Relaxed structures from a DFT study of Fe on Mo's site in free-standing monolayer 2H-MoTe2

They can include metastable forms and reference structures, such as a clean host or a free molecule. Learned potentials proposed many of the starting structures, and made any amorphous part.

A slab (FeMo35Te72, charge -1, net moment 3 μB), relaxed in HSE06:
108
Lattice="21.0747 0 0 -10.5374 18.2512 0 0 0 20" pbc="T T F"
Te 3.525 2.033 8.222
Te 7.03 2.013 8.221
Te 10.537 2.023 8.208
Te 14.044 2.013 8.221
Te 17.55 2.033 8.223
Te -1.751 5.109 8.172
Te 1.751 5.109 8.172
Te 5.261 5.075 8.223
Te 8.778 5.065 8.219
Te 12.296 5.065 8.219
Te 15.813 5.075 8.223
Te -3.514 8.12 8.211
Te 0 8.119 8.225
Te 3.513 8.12 8.211
Te 7.026 8.111 8.209
Te 10.537 8.113 8.217
Te 14.049 8.111 8.209
Te -5.259 11.144 8.21
Te 5.259 11.144 8.211
Te -1.751 11.152 8.206
Te 1.751 11.152 8.206
Te 8.772 11.157 8.223
Te 12.302 11.157 8.223
Te -6.986 14.176 8.176
Te -3.502 14.184 8.226
Te 0 14.184 8.205
Te 3.503 14.185 8.226
Te 6.986 14.175 8.176
Te 10.537 14.194 8.223
Te -5.222 17.205 8.165
Te -1.743 17.227 8.211
Te 1.743 17.227 8.211
Te 5.223 17.205 8.165
Te 0 2.008 8.324
Te -8.766 17.232 8.322
Te 8.766 17.232 8.322
Mo 5.284 3.044 10
Mo 8.788 3.03 10
Mo 12.286 3.03 10
Mo 15.791 3.044 10
Mo -1.809 3.16 10
Mo 1.809 3.16 10
Mo -3.487 6.102 10
Mo 0 6.078 10
Mo 3.486 6.102 10
Mo 7.023 6.092 10
Mo 10.537 6.082 10
Mo 14.051 6.092 10
Mo -1.764 9.137 10
Mo 1.764 9.137 10
Mo 5.272 9.121 10
Mo 8.774 9.122 10
Mo 12.3 9.122 10
Mo 15.803 9.121 10
Mo -3.502 12.147 10
Mo 3.502 12.148 10
Mo -6.993 12.174 10
Mo 0 12.163 10
Mo 6.993 12.174 10
Mo 10.537 12.163 10
Mo -8.707 15.101 10
Mo 8.707 15.1 10
Mo -5.27 15.206 10
Mo -1.737 15.202 10
Mo 1.738 15.202 10
Mo 5.271 15.207 10
Mo -6.861 18.24 10
Mo -3.501 18.215 10
Mo 0 18.249 10
Mo 3.501 18.215 10
Mo 6.861 18.239 10
Fe 10.538 18.241 10
Te 0 2.009 11.676
Te -8.766 17.232 11.678
Te 8.766 17.232 11.677
Te 3.524 2.033 11.777
Te 7.03 2.013 11.78
Te 10.537 2.023 11.792
Te 14.045 2.013 11.779
Te 17.55 2.034 11.777
Te -1.751 5.109 11.828
Te 1.751 5.109 11.828
Te 5.261 5.075 11.777
Te 8.778 5.065 11.782
Te 12.296 5.065 11.782
Te 15.813 5.075 11.777
Te -3.513 8.12 11.789
Te 0 8.118 11.776
Te 3.513 8.119 11.789
Te 7.026 8.111 11.791
Te 10.537 8.113 11.784
Te 14.049 8.111 11.791
Te -5.259 11.144 11.79
Te 5.259 11.143 11.79
Te -1.751 11.152 11.794
Te 1.751 11.152 11.794
Te 8.772 11.157 11.778
Te 12.302 11.157 11.778
Te -6.986 14.176 11.824
Te -3.503 14.184 11.774
Te 0 14.184 11.795
Te 3.503 14.185 11.774
Te 6.986 14.175 11.825
Te 10.538 14.194 11.778
Te -5.223 17.205 11.835
Te -1.743 17.227 11.79
Te 1.743 17.227 11.789
Te 5.223 17.205 11.835

A slab (FeMo35Te72, charge -1, net moment 3 μB), relaxed in HSE06:
108
Lattice="21.0747 0 0 -10.5374 18.2512 0 0 0 20" pbc="T T F"
Te 3.526 2.034 8.225
Te 7.029 2.018 8.223
Te 10.54 2.027 8.21
Te 14.052 2.016 8.223
Te 17.567 2.025 8.226
Te -1.751 5.114 8.175
Te 1.754 5.125 8.165
Te 5.261 5.08 8.221
Te 8.779 5.068 8.219
Te 12.298 5.067 8.217
Te 15.816 5.073 8.223
Te -3.514 8.123 8.211
Te -0.002 8.125 8.226
Te 3.512 8.126 8.211
Te 7.023 8.112 8.209
Te 10.538 8.114 8.219
Te 14.052 8.109 8.21
Te -5.26 11.147 8.212
Te 5.255 11.146 8.21
Te -1.753 11.158 8.207
Te 1.749 11.157 8.205
Te 8.768 11.154 8.222
Te 12.304 11.154 8.222
Te -6.986 14.177 8.172
Te -3.504 14.19 8.224
Te -0.002 14.19 8.206
Te 3.5 14.19 8.226
Te 6.976 14.169 8.164
Te 10.538 14.18 8.225
Te -5.234 17.212 8.173
Te -1.747 17.232 8.212
Te 1.745 17.232 8.21
Te 5.233 17.21 8.174
Te 0.006 2.043 8.321
Te -8.796 17.246 8.323
Te 8.773 17.225 8.323
Fe -0.004 0.005 10.001
Mo 10.538 0.003 10
Mo 8.79 3.034 10
Mo 12.29 3.035 10
Mo 15.805 3.042 10.001
Mo 5.282 3.052 10.001
Mo -1.804 3.164 10.001
Mo 1.829 3.189 10.001
Mo -3.488 6.105 10.001
Mo -0.001 6.083 10.001
Mo 3.489 6.11 10
Mo 7.022 6.094 10
Mo 10.539 6.082 10
Mo 14.054 6.089 10.001
Mo -1.766 9.143 10
Mo 1.762 9.144 10
Mo 5.269 9.125 10
Mo 8.77 9.122 10
Mo 12.304 9.121 10
Mo 15.804 9.123 10
Mo 10.535 12.15 10
Mo -6.996 12.178 10
Mo -3.503 12.155 10
Mo -0.001 12.168 10
Mo 3.499 12.152 10
Mo 6.989 12.175 10
Mo -8.701 15.103 10
Mo 8.689 15.072 10
Mo -5.27 15.21 10
Mo -1.741 15.207 10
Mo 1.735 15.209 10
Mo 5.269 15.21 10
Mo -6.894 18.235 10.001
Mo -3.508 18.22 10.001
Mo 3.506 18.218 10
Mo 6.894 18.232 10
Te 0.006 2.043 11.68
Te -8.796 17.245 11.678
Te 8.772 17.225 11.678
Te 3.526 2.034 11.777
Te 7.029 2.018 11.779
Te 10.54 2.027 11.791
Te 14.052 2.016 11.778
Te 17.567 2.025 11.775
Te -1.751 5.114 11.826
Te 1.754 5.125 11.836
Te 5.261 5.081 11.779
Te 8.779 5.068 11.782
Te 12.298 5.067 11.784
Te 15.816 5.073 11.778
Te -3.513 8.123 11.79
Te -0.002 8.125 11.774
Te 3.512 8.127 11.789
Te 7.023 8.112 11.792
Te 10.537 8.114 11.782
Te 14.052 8.109 11.791
Te -5.26 11.147 11.788
Te 5.255 11.146 11.789
Te -1.753 11.158 11.794
Te 1.749 11.158 11.795
Te 8.767 11.154 11.779
Te 12.304 11.154 11.778
Te -6.986 14.177 11.829
Te -3.504 14.19 11.776
Te -0.002 14.19 11.794
Te 3.5 14.19 11.773
Te 6.976 14.169 11.836
Te 10.538 14.18 11.776
Te -5.234 17.212 11.828
Te -1.747 17.232 11.788
Te 1.745 17.232 11.79
Te 5.233 17.209 11.826

A slab (FeMo35Te72, charge -2, net moment 4 μB), relaxed in HSE06:
108
Lattice="21.0747 0 0 -10.5374 18.2512 0 0 0 20" pbc="T T F"
Te -1.746 5.177 8.124
Te 5.181 17.175 8.124
Te 3.515 2.025 8.232
Te 7.029 2.011 8.228
Te 10.541 2.024 8.208
Te 14.059 2.009 8.219
Te 1.75 5.136 8.176
Te 5.258 5.076 8.225
Te 8.781 5.066 8.219
Te 12.306 5.063 8.227
Te 15.828 5.072 8.219
Te -3.513 8.133 8.219
Te 0.007 8.145 8.222
Te 3.515 8.131 8.208
Te 7.027 8.111 8.213
Te 10.541 8.115 8.219
Te 14.055 8.111 8.208
Te -5.252 11.147 8.206
Te 5.254 11.142 8.208
Te -1.749 11.161 8.202
Te 1.747 11.159 8.204
Te 8.771 11.161 8.225
Te 12.31 11.159 8.228
Te -6.966 14.167 8.16
Te -3.496 14.186 8.229
Te -0.002 14.186 8.202
Te 3.487 14.173 8.222
Te 6.965 14.168 8.176
Te 10.541 14.196 8.232
Te -5.213 17.201 8.16
Te -1.741 17.227 8.206
Te 1.738 17.228 8.219
Te 17.601 2.006 8.281
Te -0.008 2.052 8.342
Te -8.762 17.227 8.317
Te 8.757 17.233 8.342
Mo 10.529 0.002 10
Mo 5.279 3.046 10
Mo 8.796 3.034 10
Mo 12.295 3.019 10
Mo 15.786 3.054 10
Mo 1.818 3.194 10
Mo -1.777 3.312 10
Mo -3.479 6.108 10
Mo -0.01 6.117 10
Mo 3.49 6.123 10
Mo 7.024 6.09 10
Mo 10.539 6.083 10
Mo 14.071 6.095 10
Mo -5.274 9.133 10
Mo 5.269 9.126 10
Mo 8.776 9.124 10
Mo 12.308 9.118 10
Mo -1.755 9.156 10
Mo 1.769 9.153 10
Mo -3.497 12.146 10
Mo 3.496 12.144 10
Mo -6.973 12.174 10
Mo -0.003 12.17 10
Mo 6.979 12.168 10
Mo 10.54 12.157 10
Mo -8.662 15.068 10
Mo 8.682 15.081 10
Mo -5.262 15.206 10
Mo -1.729 15.207 10
Mo 1.731 15.194 10
Mo 5.235 15.202 10
Mo 6.781 18.134 10
Fe -10.505 18.233 10
Mo -6.842 18.219 10
Mo -3.492 18.204 10
Mo 3.508 18.211 10
Te 17.601 2.006 11.718
Te -0.008 2.052 11.657
Te -8.762 17.227 11.683
Te 8.757 17.233 11.658
Te 3.515 2.025 11.768
Te 7.029 2.011 11.772
Te 10.541 2.024 11.792
Te 14.059 2.009 11.781
Te 1.75 5.136 11.824
Te 5.258 5.076 11.775
Te 8.781 5.066 11.782
Te 12.306 5.063 11.773
Te 15.828 5.072 11.781
Te -3.513 8.133 11.781
Te 0.007 8.145 11.779
Te 3.515 8.131 11.792
Te 7.027 8.111 11.787
Te 10.541 8.115 11.782
Te 14.055 8.111 11.792
Te -5.252 11.147 11.795
Te 5.254 11.142 11.792
Te -1.749 11.161 11.798
Te 1.747 11.159 11.796
Te 8.771 11.161 11.775
Te 12.31 11.159 11.772
Te -6.966 14.167 11.84
Te -3.496 14.186 11.771
Te -0.002 14.186 11.798
Te 3.487 14.173 11.779
Te 6.965 14.168 11.824
Te 10.541 14.196 11.768
Te -5.214 17.201 11.84
Te -1.741 17.227 11.795
Te 1.738 17.228 11.782
Te -1.746 5.177 11.876
Te 5.182 17.175 11.876

A slab (FeMo35Te72, charge +2), relaxed in rev-vdW-DF2:
108
Lattice="21.2289 0 0 -10.6145 18.3848 0 0 0 20" pbc="T T F"
Te 7.081 2.048 8.188
Te 10.614 2.049 8.179
Te 14.148 2.048 8.187
Te 3.555 2.054 8.158
Te 17.674 2.053 8.157
Te -1.768 5.101 8.175
Te 1.769 5.101 8.176
Te 5.313 5.11 8.19
Te 8.848 5.109 8.186
Te 12.381 5.109 8.186
Te 15.916 5.109 8.188
Te -3.544 8.165 8.191
Te 0 8.162 8.198
Te 3.544 8.165 8.193
Te 7.081 8.169 8.182
Te 10.614 8.169 8.187
Te 14.148 8.169 8.181
Te -5.316 11.234 8.191
Te -1.772 11.234 8.189
Te 1.772 11.234 8.189
Te 5.316 11.233 8.192
Te 8.847 11.229 8.19
Te 12.382 11.229 8.189
Te -7.082 14.303 8.175
Te -3.547 14.304 8.196
Te 0 14.302 8.188
Te 3.546 14.304 8.196
Te 7.082 14.303 8.175
Te 10.614 14.279 8.158
Te -5.314 17.367 8.174
Te -1.772 17.372 8.189
Te 1.772 17.372 8.189
Te 5.314 17.366 8.174
Te 0 1.97 8.287
Te -8.909 17.4 8.287
Te 8.909 17.4 8.287
Fe -0.001 0.001 10
Mo 3.562 0.042 9.999
Mo 7.058 0.005 9.999
Mo 10.614 0.015 9.998
Mo 14.171 0.005 9.998
Mo 17.667 0.042 9.999
Mo 1.817 3.065 10.001
Mo 5.301 3.061 10
Mo 8.85 3.066 9.999
Mo 12.38 3.066 9.999
Mo 15.928 3.061 9.999
Mo 19.411 3.064 10
Mo 0 6.096 10.001
Mo 3.533 6.111 10.002
Mo 7.079 6.131 10.001
Mo 10.615 6.129 10
Mo 14.15 6.131 10
Mo 17.696 6.111 10
Mo -1.775 9.188 10.001
Mo 1.775 9.188 10.002
Mo 5.321 9.185 10.002
Mo 8.844 9.189 10.002
Mo 12.385 9.189 10.001
Mo 15.909 9.185 10
Mo -3.546 12.254 10
Mo 0 12.257 10
Mo 3.546 12.254 10.001
Mo 7.089 12.27 10.001
Mo 10.614 12.264 10.001
Mo 14.14 12.27 10
Mo -5.336 15.338 9.999
Mo -1.771 15.329 9.999
Mo 1.77 15.329 9.999
Mo 5.335 15.337 10
Mo 8.869 15.279 10
Mo 12.359 15.279 10
Te 0 1.97 11.713
Te -8.909 17.401 11.713
Te 8.908 17.4 11.712
Te 7.081 2.047 11.811
Te 10.615 2.048 11.818
Te 14.148 2.047 11.81
Te 3.555 2.053 11.842
Te 17.673 2.053 11.842
Te -1.769 5.1 11.826
Te 1.768 5.1 11.826
Te 5.314 5.109 11.812
Te 8.848 5.108 11.814
Te 12.382 5.108 11.814
Te 15.915 5.109 11.811
Te -3.544 8.164 11.81
Te 0 8.162 11.805
Te 3.544 8.164 11.811
Te 7.081 8.168 11.821
Te 10.615 8.168 11.815
Te 14.148 8.168 11.82
Te -5.316 11.234 11.809
Te -1.772 11.235 11.812
Te 1.771 11.235 11.813
Te 5.316 11.234 11.811
Te 8.847 11.229 11.813
Te 12.382 11.229 11.812
Te -7.082 14.304 11.825
Te -3.546 14.305 11.803
Te 0 14.303 11.811
Te 3.546 14.305 11.803
Te 7.082 14.304 11.826
Te 10.614 14.28 11.843
Te -5.313 17.367 11.825
Te -1.772 17.372 11.808
Te 1.772 17.372 11.808
Te 5.313 17.367 11.824

A slab (FeMo35Te72, charge +1, net moment 1 μB), relaxed in rev-vdW-DF2:
108
Lattice="21.2289 0 0 -10.6145 18.3848 0 0 0 20" pbc="T T F"
Te 7.079 2.043 8.192
Te 10.614 2.045 8.182
Te 14.149 2.043 8.189
Te 3.556 2.055 8.161
Te 17.674 2.052 8.16
Te -1.765 5.101 8.173
Te 1.768 5.103 8.174
Te 5.309 5.112 8.196
Te 8.846 5.109 8.188
Te 12.382 5.109 8.187
Te 15.92 5.111 8.191
Te -3.541 8.168 8.191
Te 0 8.162 8.203
Te 3.541 8.168 8.194
Te 7.078 8.171 8.189
Te 10.614 8.171 8.19
Te 14.15 8.171 8.184
Te -5.313 11.236 8.191
Te -1.771 11.234 8.188
Te 1.77 11.234 8.19
Te 5.311 11.234 8.195
Te 8.843 11.231 8.197
Te 12.384 11.232 8.195
Te -7.083 14.306 8.173
Te -3.549 14.304 8.199
Te -0.001 14.299 8.186
Te 3.546 14.302 8.2
Te 7.079 14.302 8.175
Te 10.613 14.277 8.164
Te -5.316 17.364 8.17
Te -1.773 17.366 8.187
Te 1.77 17.366 8.187
Te 5.313 17.362 8.172
Te 0.003 1.965 8.295
Te -8.915 17.406 8.295
Te 8.911 17.4 8.292
Mo 3.58 0.047 9.999
Mo 10.613 0.007 9.996
Mo 17.65 0.043 9.998
Fe 21.22 -0.001 10
Mo 1.831 3.08 10.001
Mo 5.303 3.062 10
Mo 8.85 3.065 9.998
Mo 12.38 3.064 9.996
Mo 15.926 3.061 9.997
Mo 19.401 3.076 10
Mo -3.525 6.119 9.999
Mo 0 6.094 10.002
Mo 3.525 6.121 10.003
Mo 7.08 6.132 10.002
Mo 10.614 6.128 10
Mo 14.15 6.132 9.999
Mo -1.776 9.192 10.001
Mo 1.776 9.192 10.003
Mo 5.313 9.188 10.005
Mo 8.844 9.188 10.004
Mo 12.385 9.188 10.002
Mo 15.914 9.189 10
Mo -7.079 12.274 10.001
Mo -3.543 12.252 9.999
Mo -0.001 12.256 10
Mo 3.541 12.251 10.003
Mo 7.078 12.271 10.004
Mo 10.614 12.261 10.003
Mo -5.338 15.338 9.998
Mo -1.768 15.327 9.997
Mo 1.765 15.326 9.998
Mo 5.334 15.336 10
Mo 8.862 15.264 10.002
Mo 12.362 15.266 10.001
Mo -3.553 18.377 9.997
Mo 3.551 18.378 9.996
Te 0.002 1.965 11.706
Te -8.915 17.407 11.705
Te 8.91 17.402 11.709
Te 7.081 2.042 11.805
Te 10.615 2.044 11.812
Te 14.149 2.042 11.804
Te 3.557 2.054 11.839
Te 17.672 2.053 11.837
Te -1.767 5.1 11.828
Te 1.767 5.102 11.831
Te 5.31 5.11 11.808
Te 8.847 5.106 11.812
Te 12.383 5.106 11.81
Te 15.92 5.109 11.805
Te -3.541 8.167 11.81
Te -0.002 8.161 11.801
Te 3.54 8.168 11.814
Te 7.079 8.169 11.819
Te 10.616 8.168 11.814
Te 14.151 8.169 11.816
Te -5.312 11.236 11.809
Te -1.771 11.235 11.813
Te 1.768 11.235 11.814
Te 5.31 11.235 11.813
Te 8.844 11.231 11.811
Te 12.386 11.232 11.809
Te -7.082 14.308 11.827
Te -3.548 14.305 11.797
Te -0.002 14.301 11.81
Te 3.544 14.305 11.8
Te 7.078 14.305 11.829
Te 10.614 14.279 11.84
Te -5.314 17.364 11.826
Te -1.772 17.367 11.806
Te 1.77 17.368 11.806
Te 5.312 17.364 11.825

A slab (FeMo35Te72, net moment 2 μB), relaxed in rev-vdW-DF2:
108
Lattice="21.2289 0 0 -10.6145 18.3848 0 0 0 20" pbc="T T F"
Te 7.084 2.042 8.196
Te 10.614 2.044 8.187
Te 14.145 2.042 8.195
Te 3.568 2.055 8.159
Te 17.661 2.054 8.16
Te -1.765 5.093 8.166
Te 1.765 5.092 8.167
Te 5.307 5.115 8.199
Te 8.846 5.111 8.189
Te 12.383 5.111 8.19
Te 15.922 5.116 8.199
Te -3.538 8.167 8.188
Te 0 8.151 8.208
Te 3.537 8.167 8.188
Te 7.078 8.176 8.186
Te 10.615 8.179 8.194
Te 14.151 8.176 8.186
Te -5.306 11.234 8.193
Te -1.767 11.229 8.187
Te 1.766 11.229 8.186
Te 5.306 11.233 8.193
Te 8.844 11.245 8.193
Te 12.386 11.245 8.193
Te -7.06 14.3 8.167
Te -3.535 14.298 8.199
Te 0 14.294 8.188
Te 3.535 14.298 8.198
Te 7.06 14.3 8.167
Te 10.615 14.313 8.193
Te -5.292 17.358 8.171
Te -1.764 17.363 8.187
Te 1.764 17.363 8.187
Te 5.291 17.357 8.17
Te -8.857 17.393 8.282
Te 8.855 17.392 8.28
Te 0 1.901 8.352
Mo 10.614 0.002 9.999
Mo 3.629 0.058 10
Mo 17.599 0.056 9.999
Mo 1.857 3.089 10
Mo 5.31 3.065 10
Mo 8.852 3.068 10
Mo 12.377 3.068 10
Mo 15.919 3.065 10
Mo 19.373 3.091 10
Mo -3.515 6.128 10
Mo 0 6.079 10
Mo 3.515 6.128 10
Mo 7.082 6.139 10
Mo 10.614 6.132 10
Mo 14.147 6.14 10
Mo -1.778 9.191 10
Mo 1.778 9.191 10
Mo 5.308 9.187 9.999
Mo 8.84 9.201 10
Mo 12.389 9.201 10
Mo 15.92 9.187 10
Mo -3.532 12.249 10
Mo 0 12.25 10
Mo 3.532 12.249 9.999
Mo -7.071 12.274 10
Mo 7.071 12.273 9.999
Mo 10.614 12.266 10
Mo -8.805 15.285 10
Mo -5.318 15.326 10
Mo -1.761 15.323 10
Mo 1.761 15.323 9.999
Mo 5.317 15.326 9.999
Mo 8.805 15.284 9.999
Fe 10.612 18.228 10
Mo -3.535 18.371 10
Mo 3.535 18.371 9.999
Te 0 1.901 11.648
Te -8.857 17.393 11.718
Te 8.855 17.392 11.719
Te 7.084 2.042 11.804
Te 10.615 2.044 11.812
Te 14.145 2.042 11.803
Te 3.568 2.055 11.841
Te 17.661 2.054 11.839
Te -1.765 5.093 11.834
Te 1.765 5.092 11.834
Te 5.307 5.116 11.801
Te 8.846 5.111 11.81
Te 12.383 5.111 11.81
Te 15.922 5.115 11.801
Te -3.538 8.167 11.812
Te 0 8.151 11.792
Te 3.538 8.167 11.812
Te 7.078 8.176 11.813
Te 10.614 8.179 11.806
Te 14.151 8.176 11.814
Te -5.306 11.234 11.807
Te -1.767 11.23 11.813
Te 1.767 11.229 11.813
Te 5.306 11.234 11.806
Te 8.843 11.245 11.806
Te 12.385 11.245 11.807
Te -7.06 14.3 11.833
Te -3.535 14.299 11.801
Te 0 14.294 11.811
Te 3.535 14.298 11.801
Te 7.06 14.3 11.832
Te 10.614 14.313 11.806
Te -5.292 17.358 11.829
Te -1.764 17.363 11.812
Te 1.764 17.363 11.811
Te 5.291 17.357 11.829

A slab (FeMo35Te72, charge -1, net moment 3 μB), relaxed in r2SCAN+rVV10:
108
Lattice="21.2375 0 0 -10.6187 18.3922 0 0 0 20" pbc="T T F"
Te 3.552 2.049 8.198
Te 7.082 2.034 8.215
Te 10.621 2.04 8.204
Te 14.159 2.034 8.215
Te 17.69 2.049 8.199
Te -1.765 5.132 8.176
Te 1.768 5.132 8.176
Te 5.304 5.114 8.214
Te 8.849 5.107 8.208
Te 12.393 5.107 8.209
Te 15.937 5.114 8.215
Te -3.537 8.182 8.204
Te 0.002 8.176 8.218
Te 3.54 8.182 8.203
Te 7.079 8.175 8.204
Te 10.621 8.176 8.208
Te 14.162 8.175 8.204
Te -5.301 11.237 8.204
Te -1.765 11.242 8.201
Te 1.768 11.242 8.201
Te 5.304 11.236 8.203
Te 8.843 11.242 8.215
Te 12.398 11.242 8.215
Te -7.056 14.296 8.177
Te -3.536 14.304 8.219
Te 0.001 14.3 8.201
Te 3.539 14.303 8.218
Te 7.059 14.296 8.177
Te 10.621 14.292 8.198
Te -5.29 17.355 8.177
Te -1.762 17.365 8.204
Te 1.765 17.365 8.204
Te 5.292 17.355 8.176
Te 0.002 2.012 8.328
Te -8.875 17.386 8.329
Te 8.877 17.385 8.328
Fe 0.001 0 10
Mo 3.649 0.019 10
Mo 17.591 0.018 10
Mo 1.843 3.149 10
Mo 5.312 3.065 10
Mo 8.856 3.061 10
Mo 12.385 3.061 10
Mo 15.929 3.065 10
Mo 19.399 3.15 10
Mo -3.516 6.147 10
Mo 0.002 6.117 10
Mo 3.519 6.147 9.999
Mo 7.08 6.137 9.999
Mo 10.62 6.13 10
Mo 14.161 6.137 10
Mo -5.306 9.197 10
Mo -1.774 9.207 10
Mo 1.778 9.207 10
Mo 5.309 9.197 9.999
Mo 8.845 9.193 10
Mo 12.397 9.193 10
Mo -3.532 12.25 10
Mo 3.535 12.25 10
Mo -7.052 12.272 10
Mo 0.002 12.261 10
Mo 7.055 12.272 10
Mo 10.62 12.26 10
Mo 8.814 15.222 10
Mo 12.426 15.223 10.001
Mo -5.32 15.333 10
Mo -1.755 15.326 10
Mo 1.759 15.326 10
Mo 5.323 15.333 10
Mo -3.535 18.364 10
Mo 0.001 18.39 10
Mo 3.538 18.364 10
Te 0.002 2.013 11.672
Te -8.875 17.386 11.673
Te 8.877 17.385 11.673
Te 3.552 2.049 11.802
Te 7.082 2.035 11.785
Te 10.62 2.041 11.796
Te 14.159 2.035 11.785
Te 17.69 2.049 11.801
Te -1.765 5.133 11.824
Te 1.768 5.132 11.823
Te 5.304 5.114 11.785
Te 8.848 5.107 11.791
Te 12.392 5.107 11.791
Te 15.937 5.114 11.785
Te -3.537 8.182 11.796
Te 0.002 8.176 11.781
Te 3.54 8.181 11.796
Te 7.079 8.175 11.795
Te 10.62 8.176 11.791
Te 14.162 8.175 11.796
Te -5.301 11.236 11.797
Te -1.764 11.241 11.799
Te 1.768 11.241 11.798
Te 5.304 11.236 11.796
Te 8.842 11.242 11.785
Te 12.398 11.242 11.785
Te -7.056 14.296 11.824
Te -3.536 14.303 11.782
Te 0.002 14.3 11.799
Te 3.539 14.303 11.782
Te 7.059 14.296 11.824
Te 10.62 14.292 11.802
Te -5.289 17.356 11.824
Te -1.762 17.366 11.796
Te 1.765 17.365 11.796
Te 5.292 17.355 11.824

A slab (FeMo35Te72, charge -1, net moment 3 μB), relaxed in rev-vdW-DF2:
108
Lattice="21.2289 0 0 -10.6145 18.3848 0 0 0 20" pbc="T T F"
Te 3.546 2.047 8.181
Te 7.076 2.034 8.199
Te 10.615 2.04 8.188
Te 14.153 2.034 8.199
Te 17.684 2.047 8.183
Te -1.765 5.127 8.16
Te 1.765 5.126 8.16
Te 5.3 5.111 8.199
Te 8.843 5.105 8.194
Te 12.387 5.105 8.194
Te 15.929 5.111 8.199
Te -3.537 8.177 8.189
Te 0 8.173 8.203
Te 3.537 8.177 8.189
Te 7.074 8.172 8.188
Te 10.615 8.174 8.194
Te 14.155 8.172 8.188
Te -5.302 11.233 8.189
Te -1.766 11.237 8.186
Te 1.766 11.237 8.186
Te 5.302 11.233 8.189
Te 8.838 11.24 8.199
Te 12.391 11.239 8.2
Te -7.057 14.294 8.161
Te -3.537 14.299 8.204
Te 0 14.295 8.186
Te 3.537 14.298 8.203
Te 7.057 14.293 8.161
Te 10.615 14.29 8.182
Te -5.293 17.35 8.161
Te 5.292 17.349 8.161
Te -1.765 17.359 8.189
Te 1.765 17.359 8.189
Te 0 2.001 8.315
Te -8.882 17.384 8.316
Te 8.881 17.384 8.315
Fe -0.001 0 10
Mo 3.641 0.019 10
Mo 10.614 -0.001 10
Mo 17.587 0.017 10
Mo 1.838 3.144 10
Mo 5.307 3.064 10
Mo 8.851 3.059 10
Mo 12.379 3.059 10
Mo 15.922 3.064 10
Mo 19.393 3.146 10
Mo -3.515 6.141 10
Mo 0 6.113 10
Mo 3.515 6.141 9.999
Mo 7.074 6.135 9.999
Mo 10.615 6.128 10
Mo 14.155 6.135 10
Mo -5.306 9.193 10
Mo -1.775 9.203 10
Mo 1.775 9.203 10
Mo 5.306 9.193 9.999
Mo 8.839 9.191 10
Mo 12.391 9.19 10
Mo -3.532 12.246 10
Mo 3.532 12.246 10
Mo -7.053 12.271 10
Mo 0 12.257 10
Mo 7.053 12.27 10
Mo 10.614 12.257 10
Mo 8.811 15.221 10.001
Mo 12.418 15.222 10.001
Mo -5.321 15.328 10.001
Mo -1.757 15.32 10
Mo 1.757 15.32 10
Mo 5.32 15.328 10
Mo -3.539 18.358 10
Mo 3.539 18.358 10
Te 0 2.002 11.685
Te -8.882 17.385 11.686
Te 8.881 17.384 11.686
Te 3.547 2.048 11.818
Te 7.076 2.035 11.8
Te 10.615 2.04 11.811
Te 14.153 2.034 11.801
Te 17.684 2.047 11.817
Te -1.764 5.127 11.839
Te 1.765 5.127 11.839
Te 5.3 5.111 11.8
Te 8.843 5.105 11.805
Te 12.386 5.105 11.805
Te 15.929 5.111 11.801
Te -3.537 8.177 11.811
Te 0 8.173 11.796
Te 3.537 8.177 11.81
Te 7.074 8.172 11.811
Te 10.614 8.174 11.806
Te 14.155 8.172 11.811
Te -5.302 11.233 11.811
Te -1.766 11.237 11.814
Te 1.766 11.237 11.814
Te 5.302 11.233 11.81
Te 8.838 11.239 11.801
Te 12.391 11.239 11.801
Te -7.057 14.293 11.84
Te -3.537 14.298 11.797
Te 0 14.295 11.814
Te 3.537 14.298 11.797
Te 7.057 14.293 11.839
Te 10.615 14.289 11.819
Te -5.292 17.35 11.84
Te 5.292 17.349 11.84
Te -1.765 17.36 11.811
Te 1.764 17.359 11.811
